Relaxed structures: Fm-3m VN(100) on P-3m1 MgAl2C2(0001)

6 cells of VN(100) on 5 of MgAl2C2(0001), with [01-1] along [1-100]; the film is strained by +0.6% and −3.2% in the plane and +1.0% along its normal. The learned potential PET-MAD placed the film on the substrate, for up to three pairs of terminations. DFT then relaxed up to 6 Å on each side of the interface, with the rest of the substrate held and the rest of the film rigid, and the same atoms of each slab alone.

The interface (40 Al, 40 C, 20 Mg, 36 N and 36 V atoms), relaxed in r2SCAN+rVV10:
172
Lattice="0 5.8304 0 -8.4155 -2.9152 0 0 0 48" pbc="T T F"
Al -6.733 -1.94 7.066
Al -5.05 0.975 7.066
Al -1.684 0.975 7.066
Al -3.367 3.89 7.066
Al -0.001 3.89 7.066
C -5.05 -0.969 7.498
C -6.733 1.946 7.498
C -3.367 1.946 7.498
C 0 1.946 7.498
C -1.683 4.861 7.498
Mg -8.415 -2.911 9.084
Mg -6.731 0.004 9.084
Mg -3.365 0.004 9.084
Mg -5.048 2.919 9.084
Mg -1.682 2.919 9.084
C -6.732 -1.942 10.64
C -5.049 0.973 10.64
C -1.682 0.973 10.64
C -3.365 3.888 10.64
C 0.001 3.888 10.64
Al -5.05 -0.971 11.101
Al -6.733 1.945 11.101
Al -3.367 1.944 11.101
Al -0.001 1.944 11.101
Al -1.684 4.86 11.101
Al -6.732 -1.944 12.832
Al -5.049 0.972 12.832
Al -1.683 0.972 12.832
Al -3.366 3.887 12.832
Al 0 3.887 12.832
C -5.049 -0.972 13.297
C -6.732 1.944 13.297
C -3.366 1.944 13.297
C 0 1.944 13.297
C -1.683 4.859 13.297
Mg -6.732 0 14.85
Mg -3.366 0 14.85
Mg 0 0 14.85
Mg -5.049 2.915 14.85
Mg -1.683 2.915 14.85
C -6.732 -1.944 16.404
C -5.049 0.972 16.404
C -1.683 0.972 16.404
C -3.366 3.887 16.404
C 0 3.887 16.404
Al -5.049 -0.972 16.868
Al -6.732 1.944 16.868
Al -3.366 1.944 16.868
Al 0 1.944 16.868
Al -1.683 4.859 16.868
Al -6.732 -1.944 18.593
Al -5.049 0.972 18.593
Al -1.683 0.972 18.593
Al -3.366 3.887 18.593
Al 0 3.887 18.593
C -5.049 -0.972 19.057
C -6.732 1.944 19.057
C -3.366 1.944 19.057
C 0 1.944 19.057
C -1.683 4.859 19.057
Mg -6.732 0 20.611
Mg -3.366 0 20.611
Mg 0 0 20.611
Mg -5.049 2.915 20.611
Mg -1.683 2.915 20.611
C -6.732 -1.944 22.164
C -5.049 0.972 22.164
C -1.683 0.972 22.164
C -3.366 3.887 22.164
C 0 3.887 22.164
Al -5.049 -0.972 22.629
Al -6.732 1.944 22.629
Al -3.366 1.944 22.629
Al 0 1.944 22.629
Al -1.683 4.859 22.629
Al -6.737 -1.948 24.37
Al -5.048 0.974 24.36
Al -1.678 0.965 24.37
Al -3.369 3.889 24.36
Al 0 3.899 24.358
C -5.056 -0.971 24.806
C -6.732 1.939 24.829
C -3.359 1.943 24.807
C -0.001 1.955 24.827
C -1.684 4.853 24.831
Mg -6.758 0.008 26.364
Mg -3.408 0.015 26.391
Mg -5.013 2.929 26.386
Mg -1.666 2.915 26.358
Mg -8.409 -2.902 26.462
C -6.771 -1.938 27.915
C -4.969 0.998 27.853
C -1.655 0.976 27.922
C -3.451 3.915 27.856
C -8.409 0.989 28.055
Al -5.132 -0.908 28.371
Al -0.006 1.95 28.442
Al -6.611 1.991 28.428
Al -3.297 2.007 28.376
Al -1.792 4.901 28.415
N -5.581 -0.693 30.341
N -2.893 2.23 30.345
N -2.73 -0.727 30.424
N -0.028 2.045 30.431
N -5.737 2.18 30.423
V -6.9 -2.111 30.644
V -4.346 0.827 30.63
V -1.565 0.796 30.637
V -4.095 3.767 30.632
V -7.178 0.651 30.739
N -0.032 5.084 30.738
V -1.318 3.558 30.759
V -5.644 -0.865 32.404
V -2.866 2.053 32.417
V -8.411 -0.818 32.493
V -2.835 -0.778 32.48
V -5.627 2.118 32.466
N -4.266 0.634 32.645
N -4.219 3.571 32.645
N -7.038 -2.258 32.68
N -7.038 0.673 32.692
N -1.454 0.691 32.675
N -1.453 3.561 32.7
V -0.079 5.082 32.695
N -5.651 -0.731 34.648
N -2.813 -0.768 34.686
N -5.643 2.067 34.66
N -0.005 2.086 34.657
N -2.86 2.159 34.676
V -6.84 -2.227 34.805
V -4.275 0.613 34.793
V -7.206 0.694 34.766
V -1.459 0.801 34.801
V -4.294 3.587 34.801
V -1.321 3.619 34.754
N -0.02 5.174 34.752
N -7.038 -2.228 36.759
V -5.635 -0.77 36.759
V -2.83 -0.77 36.759
N -7.038 0.688 36.759
N -4.233 0.688 36.759
N -1.427 0.688 36.759
V -5.635 2.145 36.759
V -2.83 2.145 36.759
V -0.025 2.145 36.759
N -4.233 3.603 36.759
N -1.427 3.603 36.759
V -0.025 5.061 36.759
N -5.633 -0.773 38.801
N -2.828 -0.773 38.801
N -5.633 2.142 38.801
N -2.828 2.142 38.801
N -0.023 2.142 38.801
N -0.023 5.057 38.801
V -7.038 -2.232 38.932
V -7.038 0.684 38.932
V -4.233 0.684 38.932
V -1.428 0.684 38.932
V -4.233 3.599 38.932
V -1.428 3.599 38.932
V -5.634 -0.77 40.735
V -2.829 -0.77 40.735
V -5.634 2.145 40.735
V -2.829 2.145 40.735
V -0.024 2.145 40.735
V -0.024 5.061 40.735
N -7.033 -2.226 40.996
N -7.033 0.689 40.996
N -4.228 0.689 40.996
N -1.423 0.689 40.996
N -4.228 3.605 40.996
N -1.423 3.605 40.996

The strained slab of Fm-3m VN(100) alone (36 N and 36 V atoms), relaxed in r2SCAN+rVV10:
72
Lattice="0 5.8304 0 -8.4155 -2.9152 0 0 0 24" pbc="T T F"
N -5.673 -0.852 6.725
N -5.723 2.047 6.726
N -2.899 2.05 6.713
N -0.081 2.071 6.71
N -2.885 -0.867 6.782
N -0.096 4.985 6.783
V -7.085 -2.26 7.023
V -7.105 0.594 7.015
V -4.286 0.6 7.014
V -1.468 0.641 7.021
V -4.315 3.456 7.024
V -1.51 3.494 7.023
V -8.4 -0.89 8.842
V -5.785 -0.827 8.837
V -5.61 2.035 8.838
V -2.995 2.091 8.843
N -7.084 -2.389 8.945
V -2.772 -0.868 8.867
N -4.274 0.533 8.938
N -7.121 0.672 8.939
N -1.502 0.691 8.941
N -1.477 3.427 8.943
N -4.311 3.594 8.945
V -0.208 4.984 8.868
N -2.885 -0.926 10.966
N -5.702 -0.773 10.954
N -5.691 1.984 10.954
N -0.075 1.985 10.953
N -2.903 2.142 10.954
N -0.093 5.052 10.967
V -6.971 -2.317 11.067
V -7.219 0.61 11.071
V -4.173 0.601 11.07
V -1.608 0.621 11.062
V -4.423 3.529 11.068
V -1.372 3.505 11.061
N -7.098 -2.304 13.034
V -5.696 -0.846 13.034
V -2.891 -0.847 13.034
N -7.098 0.611 13.034
N -4.293 0.611 13.034
N -1.488 0.611 13.034
V -5.696 2.069 13.034
V -2.891 2.069 13.034
V -0.086 2.069 13.034
N -4.293 3.526 13.034
N -1.488 3.526 13.034
V -0.086 4.984 13.034
N -5.694 -0.85 15.075
N -2.888 -0.85 15.075
N -5.694 2.065 15.075
N -2.888 2.065 15.075
N -0.083 2.065 15.075
N -0.083 4.98 15.075
V -7.099 -2.308 15.207
V -7.099 0.607 15.207
V -4.293 0.607 15.207
V -1.488 0.607 15.207
V -4.293 3.522 15.207
V -1.488 3.522 15.207
V -5.695 -0.846 17.009
V -2.89 -0.847 17.009
V -5.695 2.069 17.009
V -2.89 2.069 17.009
V -0.085 2.069 17.009
V -0.085 4.984 17.009
N -7.094 -2.303 17.27
N -7.094 0.613 17.27
N -4.289 0.613 17.27
N -1.484 0.613 17.27
N -4.289 3.528 17.27
N -1.484 3.528 17.27
